Relaxed crystal structures

Rb2BeO2 (P21/c), relaxed in r2SCAN:
{"group": "P2_1/c", "cell": {"a": 5.762, "b": 11.038, "c": 5.871, "beta": 103.85}, "sites": [["Be", "4e", 0.1532, 0.046, 0.0876], ["Rb", "4e", 0.8591, 0.3442, 0.8799], ["Rb", "4e", 0.4201, 0.3696, 0.2238], ["O", "4e", -0.0479, 0.0823, 0.858], ["O", "4e", 0.3684, 0.113, 0.2182]]}

Rb2CaO2 (Pbcn), relaxed in r2SCAN:
{"group": "Pbcn", "cell": {"a": 10.828, "b": 6.457, "c": 6.351}, "sites": [["Ca", "4c", 0, 0.0196, 0.25], ["Rb", "8d", 0.3434, 0.1035, 0.0889], ["O", "8d", 0.0985, 0.186, 0.9862]]}

Cs2MgO2 (Ibam), relaxed in r2SCAN:
{"group": "Ibam", "cell": {"a": 7.583, "b": 11.139, "c": 5.468}, "sites": [["Mg", "4a", 0, 0, 0.25], ["Cs", "8j", 0.1672, 0.3497, 0], ["O", "8j", 0.1427, 0.0883, 0]]}

La2O2Te (I4/mmm), relaxed in HSEsol:
{"group": "I4/mmm", "cell": {"a": 4.082, "c": 12.988}, "sites": [["Te", "2a", 0, 0, 0], ["La", "4e", 0, 0, 0.3412], ["O", "4d", 0, 0.5, 0.25]]}
